Relaxed surfaces of NHf2Te2Ga (P-3m1)

Miller indices refer to the conventional cell with roughly a = 3.6 Å, c = 11.2 Å. A slab's termination, or an adsorbate's site, needn't be the most stable one. Unless it was free, the lattice is the bulk crystal's, which may come from another functional.

A (0001) slab (1 Ga, 2 Hf, 1 N and 2 Te atoms), relaxed in r2SCAN with the first 3 atoms held:
6
Lattice="3.5228 0 0 -1.7614 3.0509 0 0 0 24.1894" pbc="T T F"
N 0 0 10.665
Hf 0 2.034 11.808
Te 1.761 1.017 13.83
Te 0 2.034 7.495
Hf 1.761 1.017 9.521
Ga 0 0 16.279
